Relaxed surfaces of SnTa2O7 (I-4m2)

Miller indices refer to the conventional cell with roughly a = 3.9 Å, c = 18.2 Å. A slab's termination, or an adsorbate's site, needn't be the most stable one. Unless it was free, the lattice is the bulk crystal's, which may come from another functional.

A (001) slab (14 O, 2 Sn and 4 Ta atoms), relaxed in r2SCAN+rVV10 with the first 10 atoms held:
20
Lattice="3.8629 0 0 0 3.8629 0 0 0 31.6548" pbc="T T F"
O 0 1.931 12.587
O 0 0 14.485
Ta 0 1.931 14.491
O 1.931 1.931 15.023
O 0 1.931 16.632
Sn 1.931 1.931 17.178
O 1.931 0 17.724
O 1.931 1.931 19.334
O 0 0 19.872
Ta 1.931 0 19.866
O 1.931 0 7.375
Sn 0 0 7.998
O 0 1.931 8.534
O 0 0 10.153
Ta 0 1.931 10.685
O 1.931 1.931 10.695
O 1.931 0 21.769
Ta 1.931 0 23.642
O 0 0 24.019
O 1.931 1.931 23.965

A (100) slab (42 O, 6 Sn and 12 Ta atoms), relaxed in r2SCAN+rVV10 with the first 20 atoms held:
60
Lattice="3.8629 0 0 0 18.3643 0 0 0 24.5573" pbc="T T F"
O 1.931 2.694 11.313
O 1.931 7.027 11.313
Sn 1.931 9.182 11.313
O 0 9.728 11.313
O 1.931 11.338 11.313
Ta 0 11.87 11.313
O 0 13.773 11.313
Ta 0 15.677 11.313
O 1.931 15.671 11.313
O 0 17.818 11.313
Sn 0 0 13.244
O 1.931 0.546 13.244
O 0 2.156 13.244
Ta 1.931 2.688 13.244
O 1.931 4.591 13.244
O 0 6.488 13.244
Ta 1.931 6.495 13.244
O 1.931 8.636 13.244
O 0 11.876 13.244
O 0 16.209 13.244
O 0 9.818 6.948
O 0 13.678 6.967
O 1.931 15.681 7.071
O 1.931 11.394 7.159
O 1.931 2.761 7.385
O 1.931 7.257 7.371
Sn 1.931 9.201 7.42
Ta 0 11.934 7.457
Ta 0 15.811 7.528
O 0 17.65 7.712
Ta 1.931 2.869 9.109
O 0 11.942 9.233
O 1.931 4.797 9.265
Ta 1.931 6.644 9.256
O 1.931 8.921 9.35
O 0 15.608 9.327
O 1.931 0.664 9.39
O 0 2.328 9.371
O 0 6.816 9.374
Sn 0 0.295 9.455
Sn 1.931 9.477 15.102
O 1.931 6.425 15.23
O 0 9.847 15.167
O 1.931 11.51 15.187
O 1.931 15.999 15.184
O 0 18.103 15.207
O 1.931 2.76 15.324
O 0 13.979 15.292
Ta 0 15.826 15.301
Ta 0 12.051 15.448
O 1.931 8.467 16.845
Ta 1.931 6.629 17.03
Sn 0 0.019 17.137
Ta 1.931 2.752 17.1
O 0 11.943 17.172
O 0 16.439 17.186
O 0 2.211 17.398
O 0 6.499 17.487
O 1.931 0.636 17.609
O 1.931 4.496 17.591

A (116) slab (42 O, 6 Sn and 12 Ta atoms), relaxed in r2SCAN+rVV10 with the first 26 atoms held:
60
Lattice="5.463 0 0 0 12.3069 0 0 0 27.6246" pbc="T T F"
O 2.731 5.242 11.358
O 4.097 7.353 11.411
Ta 4.097 11.584 11.526
Ta 1.366 3.936 12.023
O 1.366 8.168 12.138
O 0 10.278 12.191
O 2.731 10.679 12.549
O 4.097 0.697 12.793
Sn 2.731 6.851 12.793
O 2.731 3.022 13.038
O 0 3.424 13.396
O 1.366 5.534 13.449
Ta 1.366 9.765 13.564
Ta 4.097 2.117 14.061
O 4.097 6.349 14.176
O 2.731 8.459 14.229
O 0 8.86 14.587
Sn 0 5.032 14.831
O 1.366 11.185 14.831
O 0 1.204 15.076
O 2.731 1.605 15.434
O 4.097 3.715 15.487
Ta 4.097 7.947 15.602
Ta 1.366 0.299 16.099
O 1.366 4.53 16.214
O 0 6.64 16.267
O 1.561 11.973 8.045
O 5.223 1.789 8.179
O 2.272 2.342 8.203
O 3.946 4.961 8.301
Ta 3.897 3.078 8.577
Sn 2.44 10.634 9.12
O 5.039 7.184 9.239
Ta 1.134 1.144 9.329
O 1.443 9.052 9.357
O 4.151 10.095 9.973
Ta 4.232 5.727 10.078
O 3.947 3.224 10.323
O 2.71 12.286 10.309
O 5.446 0.162 10.443
Sn 0.01 8.613 10.633
O 1.255 2.548 10.736
O 0.252 5.081 10.884
O 2.984 6.802 16.74
O 3.987 9.335 16.888
Sn 2.741 3.27 16.992
O 2.714 11.72 17.182
O 1.215 8.659 17.302
O 5.441 11.903 17.316
Ta 1.501 6.155 17.547
O 1.42 1.788 17.652
O 4.175 2.831 18.267
Ta 3.866 10.739 18.296
O 2.307 4.699 18.385
Sn 5.171 1.249 18.505
Ta 1.165 8.805 19.048
O 1.214 6.922 19.324
O 5.003 9.54 19.422
O 2.492 10.093 19.446
O 4.293 12.217 19.58

A (001) slab (21 O, 3 Sn and 6 Ta atoms), relaxed in r2SCAN+rVV10 with the first 12 atoms held:
30
Lattice="3.8629 0 0 0 3.8629 0 0 0 40.8369" pbc="T T F"
O 1.931 1.931 15.023
O 0 1.931 16.632
Sn 1.931 1.931 17.178
O 1.931 0 17.724
O 1.931 1.931 19.334
O 0 0 19.872
Ta 1.931 0 19.866
O 1.931 0 21.769
Ta 1.931 0 23.673
O 1.931 1.931 23.667
O 0 0 24.205
O 1.931 0 25.814
O 1.931 0 7.374
Sn 0 0 7.998
O 0 1.931 8.534
O 0 0 10.153
Ta 0 1.931 10.685
O 1.931 1.931 10.695
O 0 1.931 12.587
O 0 0 14.483
Ta 0 1.931 14.491
Sn 0 0 26.362
O 0 1.931 26.907
O 0 0 28.519
Ta 0 1.931 29.046
O 1.931 1.931 29.032
O 0 1.931 30.949
Ta 0 1.931 32.823
O 0 0 33.146
O 1.931 1.931 33.2
